Relaxed crystal structures

Rh2UO6 (P42/mnm), relaxed in HSE06:
{"group": "P4_2/mnm", "cell": {"a": 4.746, "c": 9.3}, "sites": [["Rh", "4e", 0, 0, 0.3313], ["U", "2a", 0, 0, 0], ["O", "4f", 0.3126, 0.3126, 0], ["O", "8j", 0.3001, 0.3001, 0.3335]]}

Tm2TeO6 (P42/mnm), relaxed in HSE06:
{"group": "P4_2/mnm", "cell": {"a": 4.887, "c": 9.838}, "sites": [["Tm", "4e", 0, 0, 0.3346], ["Te", "2a", 0, 0, 0], ["O", "4f", 0.2788, 0.2788, 0], ["O", "8j", 0.3163, 0.3163, 0.3533]]}

MgNb2O6 (P42/mnm), relaxed in HSE06:
{"group": "P4_2/mnm", "cell": {"a": 4.719, "c": 9.15}, "sites": [["Mg", "2a", 0, 0, 0], ["Nb", "4e", 0, 0, 0.3321], ["O", "4f", 0.3122, 0.3122, 0], ["O", "8j", 0.2976, 0.2976, 0.3237]]}

MgNb2O6 (P21/c), relaxed in HSE06:
{"group": "P2_1/n", "cell": {"a": 4.738, "b": 4.738, "c": 9.172, "beta": 89.72}, "sites": [["Mg", "2a", 0, 0, 0], ["Nb", "4e", -0.0057, 0.0478, 0.3319], ["O", "4e", 0.3129, 0.3109, -0.0001], ["O", "4e", 0.3001, 0.303, 0.3245], ["O", "4e", 0.2965, 0.2966, 0.6752]]}
